Relaxed structures: Fm-3m YP(100) on F-43m BeSe(100)

8 cells of YP(100) on 10 of BeSe(100), with [010] along [02-1]; the film is strained by +1.7% and +1.7% in the plane and −0.2% along its normal. The learned potential PET-MAD placed the film on the substrate, for up to three pairs of terminations. DFT then relaxed up to 6 Å on each side of the interface, with the rest of the substrate held and the rest of the film rigid, and the same atoms of each slab alone.

The interface (70 Be, 40 P, 70 Se and 40 Y atoms), relaxed in r2SCAN+rVV10:
220
Lattice="-3.6455 10.9365 0 -10.9365 -3.6455 0 0 0 43.2" pbc="T T F"
Be -9.101 -1.821 6.672
Se -5.467 -0.166 6.747
Se -9.114 0.169 6.747
Se -1.823 0.169 6.747
Be -12.747 1.825 6.672
Be -5.456 1.825 6.672
Se -9.112 3.479 6.747
Se -1.821 3.479 6.747
Se -12.759 3.814 6.747
Se -5.468 3.814 6.747
Be -9.101 5.47 6.672
Se -12.758 7.125 6.747
Se -5.467 7.125 6.747
Se -9.114 7.46 6.747
Be -5.456 9.116 6.672
Be -10.935 -3.645 8.083
Be -10.936 -0.004 8.085
Be -7.29 0 8.083
Be -3.645 -0.004 8.085
Be -10.935 3.646 8.083
Be -7.29 3.641 8.085
Be -3.644 3.646 8.083
Be -10.936 7.287 8.085
Be -7.29 7.291 8.083
Be -3.645 7.287 8.085
Se -10.93 -1.826 9.392
Se -7.296 -1.824 9.389
Se -10.942 1.822 9.389
Se -7.284 1.82 9.392
Se -3.651 1.822 9.389
Se -10.93 5.465 9.392
Se -7.296 5.467 9.389
Se -3.639 5.465 9.392
Se -7.284 9.111 9.392
Se -3.651 9.113 9.389
Be -9.113 -1.823 10.678
Be -5.468 -1.822 10.668
Be -9.114 1.823 10.668
Be -5.468 1.823 10.678
Be -1.823 1.823 10.668
Be -12.759 5.469 10.668
Be -9.113 5.468 10.678
Be -5.468 5.469 10.668
Be -1.822 5.468 10.678
Be -5.468 9.114 10.678
Se -9.114 0 11.952
Se -5.468 0 11.952
Se -1.823 0 11.952
Se -12.759 3.646 11.952
Se -9.114 3.645 11.952
Se -5.468 3.646 11.952
Se -1.823 3.646 11.952
Se -12.759 7.291 11.952
Se -9.114 7.291 11.952
Se -5.468 7.291 11.952
Be -10.937 0 13.241
Be -7.291 0 13.241
Be -3.646 0 13.241
Be 0 0 13.241
Be -10.937 3.646 13.241
Be -7.291 3.646 13.241
Be -3.646 3.646 13.241
Be -10.937 7.291 13.241
Be -7.291 7.291 13.241
Be -3.646 7.291 13.241
Se -10.937 -1.823 14.529
Se -7.291 -1.823 14.529
Se -10.937 1.823 14.529
Se -7.291 1.823 14.529
Se -3.646 1.823 14.529
Se -10.937 5.468 14.529
Se -7.291 5.468 14.529
Se -3.646 5.468 14.529
Se -7.291 9.114 14.529
Se -3.646 9.114 14.529
Be -9.114 -1.823 15.818
Be -5.468 -1.823 15.818
Be -9.114 1.823 15.818
Be -5.468 1.823 15.818
Be -1.823 1.823 15.818
Be -12.759 5.468 15.818
Be -9.114 5.468 15.818
Be -5.468 5.468 15.818
Be -1.823 5.468 15.818
Be -5.468 9.114 15.818
Se -9.114 0 17.107
Se -5.468 0 17.107
Se -1.823 0 17.107
Se -12.759 3.646 17.107
Se -9.114 3.645 17.107
Se -5.468 3.646 17.107
Se -1.823 3.646 17.107
Se -12.759 7.291 17.107
Se -9.114 7.291 17.107
Se -5.468 7.291 17.107
Be -3.646 7.291 18.333
Be -10.944 0.049 18.396
Be -7.291 0.001 18.377
Be -3.638 -0.048 18.397
Be -0.019 0.009 18.386
Be -7.302 3.637 18.415
Be -3.627 3.637 18.386
Be -10.917 3.659 18.404
Be -10.926 7.301 18.415
Be -7.311 7.278 18.404
Se -11.014 -1.774 19.644
Se -3.569 1.775 19.645
Se -3.584 5.509 19.611
Se -3.709 9.073 19.61
Se -7.333 -1.782 19.68
Se -7.25 1.785 19.681
Se -10.859 1.872 19.729
Se -10.889 5.462 19.714
Se -7.34 5.474 19.715
Se -7.37 9.066 19.729
Be -5.425 5.436 20.831
Be -12.805 5.501 20.83
Be -9.214 -1.751 20.886
Be -5.369 1.754 20.887
Be -12.726 1.906 20.947
Be -5.504 9.031 20.947
Be -1.823 1.823 21.041
Be -5.601 -1.813 21.058
Be -8.984 1.815 21.058
Be -9.116 5.469 21.143
Se -5.088 3.619 21.955
Se -13.143 7.319 21.951
Se -1.812 -0.147 22.304
Se -12.656 3.78 22.268
Se -1.833 3.792 22.302
Se -5.576 7.157 22.267
Se -9.111 -0.041 22.362
Se -5.473 0.044 22.363
Se -8.795 3.575 22.474
Se -9.437 7.365 22.475
Be -3.652 -0.801 23.134
Be -10.932 0.806 23.132
Be -6.698 3.666 23.195
Be -11.536 7.271 23.195
Be -3.648 7.293 23.195
P -10.989 1.679 25.138
Y -2.754 4.405 25.089
P -7.249 9.26 25.139
Y -4.549 10.179 25.092
P -5.72 3.684 25.177
Y -11.788 4.474 25.169
Y -6.452 6.466 25.168
P -12.52 7.255 25.176
Y -9.874 -0.976 25.277
Y -4.721 0.978 25.277
P -1.829 1.824 25.285
P -3.651 7.294 25.26
P -7.297 0.002 25.4
Y -8.352 2.72 25.356
P -9.12 5.47 25.373
Y -9.887 8.22 25.357
Y -10.983 1.773 28.044
Y -1.829 1.824 28.035
P -11.857 4.512 28.008
P -2.787 4.55 27.98
P -6.383 6.427 28.008
Y -3.651 7.292 28.034
Y -7.256 9.165 28.044
P -4.516 10.034 27.981
P -10.021 -0.949 28.051
Y -7.297 0.001 28.109
P -4.573 0.952 28.051
P -8.263 2.724 28.103
Y -5.526 3.678 28.056
Y -9.12 5.469 28.083
Y -12.713 7.261 28.056
P -9.977 8.215 28.103
Y -10.031 -0.91 30.87
P -7.297 0.002 30.87
Y -4.563 0.913 30.87
P -10.943 1.824 30.87
P -1.829 1.824 30.87
Y -8.209 2.736 30.87
P -5.474 3.647 30.87
Y -11.854 4.559 30.87
Y -2.74 4.559 30.87
P -9.12 5.47 30.87
Y -6.386 6.381 30.87
P -12.765 7.293 30.87
P -3.652 7.293 30.87
Y -10.031 8.204 30.87
P -7.297 9.115 30.87
Y -4.563 10.027 30.87
P -10.034 -0.906 33.679
Y -7.296 0.005 33.708
P -4.566 0.917 33.679
Y -10.941 1.827 33.708
Y -1.827 1.827 33.708
P -8.211 2.739 33.679
Y -5.473 3.65 33.708
P -11.857 4.562 33.679
P -2.743 4.562 33.679
Y -9.118 5.473 33.708
P -6.388 6.385 33.679
Y -12.764 7.295 33.708
Y -3.65 7.296 33.708
P -10.034 8.208 33.679
Y -7.296 9.118 33.708
P -4.566 10.031 33.679
Y -10.03 -0.905 36.42
Y -4.562 0.917 36.42
Y -8.208 2.74 36.42
Y -11.853 4.563 36.42
Y -2.739 4.563 36.42
Y -6.385 6.386 36.42
Y -10.03 8.208 36.42
Y -4.562 10.031 36.42
P -7.295 0.006 36.54
P -10.941 1.829 36.54
P -1.827 1.829 36.54
P -5.473 3.652 36.54
P -9.118 5.474 36.54
P -12.764 7.297 36.54
P -3.65 7.297 36.54
P -7.295 9.12 36.54

The strained slab of Fm-3m YP(100) alone (40 P and 40 Y atoms), relaxed in r2SCAN+rVV10:
80
Lattice="-3.6455 10.9365 0 -10.9365 -3.6455 0 0 0 25.6" pbc="T T F"
P -7.297 0 7.128
P -10.943 1.823 7.128
P -1.829 1.823 7.128
P -5.475 3.646 7.128
P -9.12 5.468 7.128
P -12.766 7.291 7.128
P -3.652 7.291 7.128
P -7.297 9.114 7.128
Y -10.031 -0.911 7.251
Y -4.563 0.912 7.251
Y -8.209 2.734 7.251
Y -11.854 4.557 7.251
Y -2.74 4.557 7.251
Y -6.386 6.38 7.251
Y -10.031 8.202 7.251
Y -4.563 10.025 7.251
P -10.031 -0.912 9.987
Y -7.297 -0.001 9.97
P -4.563 0.91 9.987
Y -10.942 1.822 9.97
Y -1.829 1.822 9.97
P -8.209 2.733 9.987
Y -5.474 3.644 9.97
P -11.854 4.556 9.987
P -2.74 4.556 9.987
Y -9.12 5.467 9.97
P -6.386 6.379 9.987
Y -12.765 7.29 9.97
Y -3.651 7.29 9.97
P -10.031 8.201 9.987
Y -7.297 9.113 9.97
P -4.563 10.024 9.987
Y -10.031 -0.914 12.801
P -7.297 -0.002 12.801
Y -4.563 0.909 12.801
P -10.942 1.82 12.801
P -1.829 1.82 12.801
Y -8.208 2.732 12.801
P -5.474 3.643 12.801
Y -11.854 4.555 12.801
Y -2.74 4.555 12.801
P -9.12 5.466 12.801
Y -6.386 6.377 12.801
P -12.765 7.289 12.801
P -3.651 7.289 12.801
Y -10.031 8.2 12.801
P -7.297 9.111 12.801
Y -4.563 10.023 12.801
P -10.034 -0.91 15.61
Y -7.295 0.001 15.639
P -4.565 0.913 15.61
Y -10.941 1.823 15.639
Y -1.827 1.823 15.639
P -8.211 2.736 15.61
Y -5.473 3.646 15.639
P -11.856 4.558 15.61
P -2.743 4.558 15.61
Y -9.118 5.469 15.639
P -6.388 6.381 15.61
Y -12.764 7.292 15.639
Y -3.65 7.292 15.639
P -10.034 8.204 15.61
Y -7.295 9.114 15.639
P -4.565 10.027 15.61
Y -10.03 -0.909 18.35
Y -4.562 0.914 18.35
Y -8.207 2.736 18.35
Y -11.853 4.559 18.35
Y -2.739 4.559 18.35
Y -6.385 6.382 18.35
Y -10.03 8.204 18.35
Y -4.562 10.027 18.35
P -7.295 0.002 18.471
P -10.941 1.825 18.471
P -1.827 1.825 18.471
P -5.473 3.648 18.471
P -9.118 5.47 18.471
P -12.764 7.293 18.471
P -3.65 7.293 18.471
P -7.295 9.116 18.471

The interface (70 Be, 40 P, 70 Se and 40 Y atoms), relaxed in r2SCAN+rVV10:
220
Lattice="-3.6455 10.9365 0 -10.9365 -3.6455 0 0 0 46.08" pbc="T T F"
Se -5.472 -0.001 6.745
Se -9.117 3.645 6.745
Se -1.826 3.645 6.745
Se -12.763 7.29 6.745
Se -5.472 7.29 6.745
Be -11.416 -0.001 8.295
Be -6.823 -0.001 8.293
Be -4.125 -0.001 8.295
Be -10.468 3.644 8.293
Be -7.77 3.645 8.295
Be -3.177 3.644 8.293
Be -14.114 7.29 8.293
Be -11.416 7.29 8.295
Be -6.823 7.29 8.293
Be -4.125 7.29 8.295
Se -10.936 -1.824 9.45
Se -7.291 1.821 9.45
Se -10.936 5.466 9.45
Se -3.645 5.466 9.45
Se -7.291 9.112 9.45
Se -7.295 -1.823 9.451
Se -10.94 1.822 9.451
Se -3.649 1.822 9.451
Se -7.295 5.468 9.451
Se -3.649 9.113 9.451
Be -9.115 1.795 10.746
Be -1.824 1.795 10.746
Be -12.761 5.441 10.746
Be -5.47 5.441 10.746
Be -9.115 9.086 10.746
Be -9.116 -1.798 10.751
Be -12.761 1.847 10.751
Be -5.47 1.847 10.751
Be -9.116 5.493 10.751
Be -5.47 9.138 10.751
Se -9.113 0 12.041
Se -5.468 -0.004 12.018
Se -1.822 0 12.041
Se -12.758 3.645 12.041
Se -9.113 3.642 12.018
Se -5.468 3.645 12.041
Se -1.822 3.642 12.018
Se -12.758 7.287 12.018
Se -9.113 7.291 12.041
Se -5.468 7.287 12.018
Be -10.937 0 13.309
Be -7.291 0 13.309
Be -3.646 0 13.309
Be 0 0 13.309
Be -10.937 3.646 13.309
Be -7.291 3.646 13.309
Be -3.646 3.646 13.309
Be -10.937 7.291 13.309
Be -7.291 7.291 13.309
Be -3.646 7.291 13.309
Se -10.937 -1.823 14.597
Se -7.291 -1.823 14.597
Se -10.937 1.823 14.597
Se -7.291 1.823 14.597
Se -3.646 1.823 14.597
Se -10.937 5.468 14.597
Se -7.291 5.468 14.597
Se -3.646 5.468 14.597
Se -7.291 9.114 14.597
Se -3.646 9.114 14.597
Be -9.114 -1.823 15.886
Be -5.468 -1.823 15.886
Be -9.114 1.823 15.886
Be -5.468 1.823 15.886
Be -1.823 1.823 15.886
Be -12.759 5.468 15.886
Be -9.114 5.468 15.886
Be -5.468 5.468 15.886
Be -1.823 5.468 15.886
Be -5.468 9.114 15.886
Se -9.114 0 17.175
Se -5.468 0 17.175
Se -1.823 0 17.175
Se -12.759 3.646 17.175
Se -9.114 3.645 17.175
Se -5.468 3.646 17.175
Se -1.823 3.646 17.175
Se -12.759 7.291 17.175
Se -9.114 7.291 17.175
Se -5.468 7.291 17.175
Be -10.937 0 18.464
Be -7.291 0 18.464
Be -3.646 0 18.464
Be 0 0 18.464
Be -10.937 3.646 18.464
Be -7.291 3.646 18.464
Be -3.646 3.646 18.464
Be -10.937 7.291 18.464
Be -7.291 7.291 18.464
Be -3.646 7.291 18.464
Se -10.941 -1.824 19.746
Se -7.287 -1.825 19.733
Se -10.94 1.826 19.733
Se -7.285 1.825 19.746
Se -3.646 1.823 19.741
Se -7.287 5.467 19.738
Se -3.65 9.116 19.738
Se -10.937 5.469 19.768
Se -3.653 5.464 19.758
Se -7.284 9.118 19.761
Be -9.097 -1.832 21.007
Be -5.486 -1.826 21.024
Be -12.743 1.825 21.02
Be -9.129 1.836 21.006
Be -5.45 1.818 21.027
Be -1.84 1.827 21.025
Be -12.795 5.469 21.037
Be -9.078 5.469 21.038
Be -5.495 5.458 21.04
Be -5.439 9.125 21.042
Se -9.112 0.003 22.274
Se -5.477 -0.004 22.328
Se -12.781 3.634 22.326
Se -9.094 3.637 22.33
Se -1.815 3.649 22.324
Se -12.779 7.302 22.329
Se -9.094 7.301 22.331
Se -5.467 7.29 22.336
Se -1.814 0.025 22.355
Se -5.475 3.623 22.353
Be -10.941 4.156 23.414
Be -10.937 6.773 23.416
Be -10.934 -3.132 23.523
Be -10.908 -0.408 23.462
Be -3.651 -0.438 23.479
Be -7.319 0.416 23.468
Be -7.29 3.14 23.523
Be -3.638 4.076 23.482
Be -3.664 6.8 23.492
Be -7.269 7.788 23.488
Se -10.786 -1.736 25.043
Se -7.433 1.747 25.048
Se -3.616 5.434 25.032
Se -10.947 5.464 24.999
Se -7.304 9.146 25.034
P -3.592 1.873 27.973
P -5.465 -1.771 28.07
Y -11.785 -0.88 28.088
Y -2.684 -0.883 28.096
P -9.061 0.049 28.074
Y -6.335 0.984 28.088
P -12.652 1.878 28.062
P -7.238 3.748 28.057
Y -4.497 4.632 28.089
P -14.525 7.293 28.064
P -5.411 7.345 28.06
Y -8.166 -2.678 28.185
Y -9.952 2.783 28.179
Y -13.601 4.601 28.183
P -10.878 5.523 28.159
Y -8.156 6.443 28.186
Y -3.591 1.876 30.847
Y -10.895 -3.596 30.884
P -8.155 -2.681 30.915
Y -5.416 -1.755 30.887
P -11.796 -0.869 30.877
P -2.688 -0.858 30.878
Y -9.059 0.053 30.885
P -6.322 0.975 30.877
Y -12.701 1.86 30.883
P -9.961 2.785 30.912
Y -7.221 3.7 30.881
P -13.615 4.601 30.913
P -4.492 4.608 30.877
Y -10.88 5.52 30.929
P -8.146 6.44 30.914
Y -5.411 7.343 30.881
P -10.881 -3.593 33.713
Y -8.147 -2.682 33.713
P -5.412 -1.77 33.713
Y -11.792 -0.859 33.713
Y -2.678 -0.859 33.713
P -9.058 0.052 33.713
Y -6.324 0.964 33.713
P -12.704 1.875 33.713
P -3.59 1.875 33.713
Y -9.969 2.787 33.713
P -7.235 3.698 33.713
Y -13.615 4.609 33.713
Y -4.501 4.609 33.713
P -10.881 5.521 33.713
Y -8.147 6.432 33.713
P -5.412 7.343 33.713
P -8.149 -2.678 36.522
P -11.795 -0.855 36.522
P -2.681 -0.855 36.522
P -6.327 0.968 36.522
P -9.972 2.79 36.522
P -13.617 4.613 36.522
P -4.504 4.613 36.522
P -8.149 6.436 36.522
Y -10.879 -3.59 36.551
Y -5.411 -1.768 36.551
Y -9.056 0.055 36.551
Y -12.702 1.878 36.551
Y -3.588 1.878 36.551
Y -7.234 3.701 36.551
Y -10.879 5.524 36.551
Y -5.411 7.346 36.551
Y -8.146 -2.677 39.263
Y -11.791 -0.855 39.263
Y -2.678 -0.855 39.263
Y -6.323 0.968 39.263
Y -9.969 2.791 39.263
Y -13.614 4.614 39.263
Y -4.5 4.614 39.263
Y -8.146 6.436 39.263
P -10.879 -3.589 39.383
P -5.411 -1.766 39.383
P -9.056 0.057 39.383
P -12.702 1.88 39.383
P -3.588 1.88 39.383
P -7.234 3.702 39.383
P -10.879 5.525 39.383
P -5.411 7.348 39.383
